Relaxed point defects in Zr5Sb3Zn (P63/mcm)

Each is one defect in a periodic cell, named by the atoms that it adds and removes. Nearby atoms may have rearranged, and its site needn't be the most stable one. Unless it was free, the lattice is the bulk crystal's, which may come from another functional.

One Zr vacancy (Sb18Zn6Zr29), relaxed in r2SCAN:
53
Lattice="8.6355 0 -5.8472 -4.3177 7.4786 -5.8472 4.3177 7.4786 5.8472" pbc="T T T"
Zn 4.315 7.477 -8.771
Sb 6.986 2.919 -7.29
Zr 5.461 5.496 -7.319
Sb -0.993 7.481 -7.304
Zr 1.997 7.48 -7.312
Zr 5.499 9.462 -7.323
Sb 6.966 12.085 -7.308
Zr 4.336 2.503 -5.847
Zr 0 4.986 -5.823
Zn 4.3 7.489 -5.847
Zr 7.49 1.981 -4.375
Sb 1.653 2.881 -4.386
Sb 6.021 4.59 -4.404
Zr 3.191 5.464 -4.372
Sb 9.601 7.448 -4.404
Zr -2.009 7.51 -4.372
Sb 0.996 7.469 -4.386
Zr 6.606 7.48 -4.375
Zr 3.156 9.488 -4.383
Sb 5.982 10.357 -4.39
Sb 1.661 12.077 -4.39
Zr 7.476 12.946 -4.383
Zr 8.635 4.986 -3.011
Zr 4.318 2.498 -2.924
Zn 4.318 7.482 -2.924
Zr -0.004 9.969 -2.924
Zr 8.64 9.969 -2.924
Zr 4.318 12.464 -2.924
Zr 0 4.986 -2.836
Zr 1.145 1.981 -1.472
Sb 6.983 2.881 -1.461
Zr 5.445 5.464 -1.476
Zr 2.029 7.48 -1.472
Sb 7.639 7.469 -1.461
Zr 10.645 7.51 -1.476
Zr 5.48 9.488 -1.465
Sb 2.654 10.357 -1.457
Sb 6.975 12.077 -1.457
Zr 1.159 12.946 -1.465
Sb 2.615 4.59 -1.443
Sb -0.965 7.448 -1.443
Zr 4.3 2.503 0
Zr 8.635 4.986 -0.024
Zn 4.336 7.489 0
Zr 0 9.951 0
Zn 0 14.936 0
Sb 1.65 2.919 1.443
Zr 3.175 5.496 1.472
Zr 6.639 7.48 1.465
Sb 9.628 7.481 1.457
Zr 3.136 9.462 1.476
Sb 1.669 12.085 1.461
Zn 4.321 7.477 2.924

One Zn vacancy (Sb18Zn5Zr30), relaxed in r2SCAN:
53
Lattice="8.6355 0 -5.8472 -4.3177 7.4786 -5.8472 4.3177 7.4786 5.8472" pbc="T T T"
Zn 4.318 7.479 -8.696
Sb 6.983 2.862 -7.307
Zr 5.485 5.457 -7.286
Sb -1.013 7.479 -7.307
Zr 1.983 7.479 -7.286
Zr 5.485 9.5 -7.286
Sb 6.983 12.095 -7.307
Zn 4.318 7.479 -5.864
Zr 4.307 2.499 -5.847
Zr 0.011 4.98 -5.847
Zr 7.516 1.939 -4.421
Sb 1.661 2.877 -4.375
Sb 5.996 4.572 -4.376
Zr 3.164 5.481 -4.39
Zr -2.079 7.479 -4.421
Sb 0.962 7.479 -4.376
Zr 6.625 7.479 -4.39
Sb 9.631 7.479 -4.375
Zr 3.164 9.476 -4.39
Sb 5.996 10.385 -4.376
Sb 1.661 12.08 -4.375
Zr 7.516 13.018 -4.421
Zr 4.318 2.48 -2.924
Zr -0.011 4.979 -2.924
Zr 8.647 4.979 -2.924
Zn 4.318 7.479 -2.924
Zr -0.011 9.978 -2.924
Zr 8.647 9.978 -2.924
Zr 4.318 12.477 -2.924
Sb 6.974 2.877 -1.472
Sb 2.64 4.572 -1.472
Zr 5.471 5.481 -1.457
Sb -0.995 7.479 -1.472
Zr 2.011 7.479 -1.457
Sb 7.674 7.479 -1.472
Zr 5.471 9.476 -1.457
Sb 2.64 10.385 -1.472
Sb 6.974 12.08 -1.472
Zr 1.119 1.939 -1.426
Zr 10.714 7.479 -1.426
Zr 1.119 13.018 -1.426
Zr 4.328 2.499 0
Zr 0 4.998 0
Zr 8.625 4.98 0
Zn 4.318 7.479 0.017
Zr 0 9.959 0
Zr 3.151 5.457 1.438
Zr 6.652 7.479 1.438
Zr 3.151 9.5 1.438
Sb 1.652 2.862 1.46
Sb 9.648 7.479 1.46
Sb 1.652 12.095 1.46
Zn 4.318 7.479 2.849

One Sb vacancy (Sb17Zn6Zr30), relaxed in r2SCAN:
53
Lattice="8.6355 0 -5.8472 -4.3177 7.4786 -5.8472 4.3177 7.4786 5.8472" pbc="T T T"
Zn 4.376 7.479 -8.831
Zr 2.047 7.479 -7.379
Sb 6.969 2.887 -7.316
Zr 5.466 5.491 -7.299
Zr 5.466 9.466 -7.299
Sb 6.969 12.07 -7.316
Sb -0.93 7.479 -7.248
Zr 4.307 2.505 -5.85
Zr 4.307 12.452 -5.85
Zr 8.63 4.977 -5.842
Zn -4.281 7.479 -5.815
Zn 4.263 7.479 -5.814
Zr 8.63 9.98 -5.842
Zr 7.469 2.006 -4.382
Sb 1.646 2.882 -4.386
Sb 5.955 4.612 -4.389
Zr 3.114 5.505 -4.383
Zr -1.869 7.479 -4.397
Zr 6.628 7.479 -4.398
Sb 9.609 7.479 -4.366
Zr 3.114 9.452 -4.383
Sb 5.955 10.345 -4.389
Sb 1.646 12.076 -4.386
Zr 7.469 12.951 -4.382
Zn 4.265 7.479 -2.952
Zr 4.307 2.504 -2.931
Zr -0.005 4.976 -2.921
Zr 8.631 4.979 -2.925
Zr -0.005 9.981 -2.921
Zr 8.631 9.978 -2.925
Zr 4.307 12.453 -2.931
Zr 1.162 1.996 -1.472
Sb 6.961 2.87 -1.456
Sb 2.646 4.605 -1.46
Zr 5.464 5.47 -1.468
Sb -0.949 7.479 -1.53
Sb 7.634 7.479 -1.457
Zr 5.464 9.488 -1.468
Sb 2.646 10.352 -1.46
Sb 6.961 12.087 -1.456
Zr 1.162 12.961 -1.472
Zr 2.018 7.479 -1.425
Zr 10.653 7.479 -1.446
Zr 4.314 2.499 0.002
Zn 4.332 7.479 0.013
Zr 4.314 12.458 0.002
Sb 9.615 7.479 1.443
Sb 1.667 2.865 1.463
Zr 3.143 5.487 1.456
Zr 6.634 7.479 1.49
Zr 3.143 9.471 1.456
Sb 1.667 12.092 1.463
Zn 4.313 7.479 2.925
